Relaxed structures: Fm-3m Ag(111) on C2 BaTi2O5(001)

9 cells of Ag(111) on 2 of BaTi2O5(001), with [2-31] along [010]; the film is strained by +3.3% and −1.4% in the plane and −0.5% along its normal. The learned potential PET-MAD placed the film on the substrate, for up to three pairs of terminations. DFT then relaxed up to 6 Å on each side of the interface, with the rest of the substrate held and the rest of the film rigid, and the same atoms of each slab alone.

The interface (Ag45Ba12O60Ti24), relaxed in r2SCAN+rVV10:
141
Lattice="7.8344 0 0 -1.9586 8.4463 0 0 0 43.2" pbc="T T F"
Ba 1.951 4.48 6.873
O 0.088 6.235 7.358
O 3.857 6.224 7.362
O -1.925 8.392 7.601
O 1.992 8.394 7.604
O 1.989 1.645 7.869
Ti 3.971 7.948 7.888
Ti 0.039 7.973 7.87
O 5.912 1.587 8.073
Ti 0.007 1.766 8.429
Ti 3.97 1.77 8.423
O 3.903 3.66 8.529
O 0.098 3.667 8.556
Ti -0.162 5.44 9.245
O 2.045 5.432 9.307
Ti 3.868 5.431 9.267
O 5.916 5.418 9.381
O -0.003 7.473 9.554
O 3.978 7.458 9.574
O 0.058 1.427 10.099
O 3.902 1.431 10.095
Ba 1.96 3.046 11.066
Ba 5.88 3.003 11.069
O 3.959 5.238 11.226
O 0.048 5.251 11.217
Ba 1.958 7.477 11.368
Ba 5.886 7.493 11.418
O 1.981 0.64 12.324
O 5.898 0.64 12.324
O 0.031 3.068 12.894
O 3.948 3.068 12.894
Ti -0.088 5.041 13.131
Ti 3.829 5.041 13.131
O 2.018 5.101 13.134
O 5.935 5.101 13.134
O 0.051 6.842 13.853
O 3.968 6.842 13.853
Ti 1.99 0.266 14.013
Ti 5.907 0.266 14.013
O 0.035 0.484 14.306
O 3.952 0.484 14.306
Ti 0.046 2.552 14.621
Ti 3.964 2.552 14.621
O 1.997 2.14 14.861
O 5.914 2.14 14.861
O 0.028 4.328 15.132
O 3.945 4.328 15.132
Ba 1.969 6.32 15.787
Ba 5.886 6.32 15.787
O 0.028 8.312 16.442
O 3.945 8.312 16.442
O 0.038 2.054 16.714
O 3.955 2.054 16.714
Ti 2.005 1.642 16.953
Ti 5.922 1.642 16.953
O 1.993 3.71 17.268
O 5.91 3.71 17.268
Ti 0.032 3.928 17.561
Ti 3.949 3.928 17.561
O 0.051 5.798 17.722
O 3.968 5.798 17.722
O 2.018 7.539 18.44
O 5.935 7.539 18.44
Ti -0.088 7.599 18.443
Ti 3.829 7.599 18.443
O 1.989 1.126 18.68
O 5.906 1.126 18.68
O 0.018 3.554 19.242
O 3.943 3.558 19.245
Ba 1.962 5.141 20.157
Ba 5.878 5.171 20.211
O 0.052 7.362 20.344
O 3.959 7.379 20.36
Ba -0.001 1.181 20.529
Ba 3.918 1.205 20.52
O 1.962 2.82 21.52
O 5.905 2.826 21.495
O 0.069 5.161 22.064
O 3.903 5.194 22.064
O 1.988 7.211 22.197
O 5.973 7.194 22.235
Ti -0.023 7.177 22.286
Ti 3.752 7.205 22.302
O 5.937 0.564 22.915
O 1.973 0.559 22.951
Ti 2.014 2.435 23.179
Ti 5.867 2.46 23.159
O 3.947 2.654 23.546
O 0.018 2.566 23.664
Ti 0.039 4.7 23.773
Ti 3.949 4.717 23.764
O 5.901 4.278 24.014
O 1.982 4.258 24.102
O -0.026 6.437 24.256
O 3.985 6.465 24.262
Ba 5.878 8.304 24.54
Ag 1.737 4.306 26.818
Ag 4.559 3.394 26.929
Ag 3.885 6.234 26.88
Ag 1.046 7.146 26.897
Ag 5.183 0.608 27.021
Ag 2.397 1.512 27.008
Ag -0.466 2.486 26.998
Ag -1.134 5.285 26.976
Ag -1.74 8.112 27.404
Ag 3.356 4.587 29.235
Ag 0.582 5.508 29.246
Ag 4.051 1.819 29.329
Ag 1.213 2.708 29.289
Ag 6.216 3.672 29.31
Ag 2.759 7.383 29.27
Ag 6.809 0.9 29.406
Ag 5.531 6.401 29.376
Ag 0.032 8.329 29.388
Ag 3.545 0.142 31.648
Ag 0.716 1.08 31.648
Ag 5.721 2.018 31.648
Ag 2.892 2.957 31.648
Ag 0.063 3.895 31.648
Ag 5.069 4.834 31.648
Ag 2.239 5.772 31.648
Ag -0.59 6.711 31.648
Ag 4.416 7.649 31.648
Ag 5.203 0.398 33.968
Ag 2.374 1.336 33.968
Ag -0.455 2.275 33.968
Ag 4.55 3.213 33.968
Ag 1.721 4.152 33.968
Ag -1.108 5.09 33.968
Ag 3.897 6.029 33.968
Ag 1.068 6.967 33.968
Ag -1.761 7.906 33.968
Ag 6.859 0.66 36.306
Ag 4.03 1.599 36.306
Ag 1.201 2.537 36.306
Ag 6.207 3.476 36.306
Ag 3.378 4.414 36.306
Ag 0.549 5.353 36.306
Ag 5.554 6.291 36.306
Ag 2.725 7.23 36.306
Ag -0.104 8.168 36.306

The strained slab of Fm-3m Ag(111) alone (Ag45), relaxed in r2SCAN+rVV10:
45
Lattice="7.8344 0 0 -1.9586 8.4463 0 0 0 22.4" pbc="T T F"
Ag 5.201 0.598 6.537
Ag 2.374 1.538 6.539
Ag -0.456 2.475 6.539
Ag 4.55 3.414 6.538
Ag 1.72 4.355 6.539
Ag -1.109 5.293 6.54
Ag 3.897 6.229 6.54
Ag 1.065 7.17 6.542
Ag -1.764 8.107 6.537
Ag 6.863 0.855 8.877
Ag 4.036 1.794 8.878
Ag 1.204 2.734 8.878
Ag 6.21 3.671 8.876
Ag 3.381 4.608 8.879
Ag 0.554 5.548 8.878
Ag 5.557 6.486 8.877
Ag 2.728 7.424 8.877
Ag -0.101 8.366 8.877
Ag 3.512 0.166 11.205
Ag 0.683 1.105 11.205
Ag 5.689 2.043 11.205
Ag 2.86 2.982 11.205
Ag 0.031 3.92 11.205
Ag 5.036 4.858 11.205
Ag 2.207 5.797 11.205
Ag -0.622 6.735 11.205
Ag 4.383 7.674 11.205
Ag 5.17 0.422 13.525
Ag 2.341 1.361 13.525
Ag -0.488 2.299 13.525
Ag 4.517 3.238 13.525
Ag 1.688 4.176 13.525
Ag -1.141 5.114 13.525
Ag 3.864 6.053 13.525
Ag 1.035 6.992 13.525
Ag -1.794 7.93 13.525
Ag 6.827 0.685 15.863
Ag 3.998 1.623 15.863
Ag 1.169 2.562 15.863
Ag 6.174 3.5 15.863
Ag 3.345 4.439 15.863
Ag 0.516 5.377 15.863
Ag 5.521 6.316 15.863
Ag 2.692 7.254 15.863
Ag -0.137 8.193 15.863
